Crystal record: SnSi3S4Te4 (P1)

This crystal was derived from SiSTe (P21/c; itself a constructed crystal) by replacing 25% of the Si by Sn in an ordered pattern.

r2SCAN+D3(BJ): meta-GGA DFT (our DFT code), gave the structure
HSE06+D3(BJ): hybrid DFT (our DFT code), relaxed for itself

Computing times, on virtual CPUs of a shared Intel Xeon server
Method | k-points | One run
r2SCAN+D3(BJ) (our DFT code) | 4×4×5 | 4.8 min on 2 CPUs
r2SCAN+rVV10 (our DFT code) | 4×4×5 | 3.1 min on 2 CPUs
DD-r2SCANH (our DFT code) | 2×2×3 | 3.8 min on 2 CPUs
HSE06+D3(BJ) (our DFT code) | 2×2×3 | 4.8 min on 1 CPU
One run is the wall time to compute the 12-atom cell from scratch, at fixed geometry with those k-points, plus any analysis of its bands, orbitals and charges, which differs between methods. One run of DD-r2SCANH (our DFT code) leaves out the run for its permittivity. Semilocal runs correct the energies, forces and stresses of HSE06+D3(BJ) (our DFT code) for a coarse k-mesh, and a single run's time leaves them out.

Spin-orbit coupling is left out of the properties listed below, though the crystal holds Te. The formation energy's elemental references include the S8 molecule. HSE06+D3(BJ) (our DFT code): In tests on layered crystals, this functional made a layer's own lattice about 1% too small, and put the layers about 3% too close. The HSE06+D3(BJ) k-mesh is coarse, which can put its gap about 0.05 eV off.

data_SnSi3S4Te4
_symmetry_space_group_name_H-M 'P1'
_symmetry_Int_Tables_number 1
_cell_length_a 6.807
_cell_length_b 7.562
_cell_length_c 7.873
_cell_angle_alpha 97.3
_cell_angle_beta 91.96
_cell_angle_gamma 114.29
loop_
_atom_site_label
_atom_site_fract_x
_atom_site_fract_y
_atom_site_fract_z
Sn1 0.8485 0.8638 0.1188
Si1 0.1422 0.133 0.8845
Si2 0.642 0.1275 0.6417
Si3 0.358 0.866 0.366
S1 0.4999 0.8111 0.5886
S2 0.5096 0.1809 0.4123
S3 0.0617 0.2167 0.1338
S4 0.9745 0.8202 0.8363
Te1 0.4055 0.718 0.0781
Te2 0.5537 0.2736 0.9155
Te3 0.0475 0.2889 0.6478
Te4 0.9568 0.7003 0.3764

Property | Method and value
Band gap (eV) | r2SCAN+D3(BJ) gives 1.52, HSE06+D3(BJ) gives 1.85
Formation energy (eV/atom) | r2SCAN+D3(BJ) gives −0.395, HSE06+D3(BJ) gives −0.387
Volume per atom (Å³) | r2SCAN+D3(BJ) gives 30.39, HSE06+D3(BJ) gives 27.98
Harmonic-mean electron mass (m_e) | r2SCAN+D3(BJ) gives 1.001

In r2SCAN+D3(BJ) the gap is indirect; the valence edge is mainly Te p; the conduction edge is mainly Te p and Sn s. rVV10 in our DFT code disagrees on the band gap, giving 0.86 eV. Local-orbital LDA in the program CP2K disagrees on the band gap, giving 0.96 eV.

At 0 K, r2SCAN+D3(BJ) finds no imaginary vibration at the zone centre.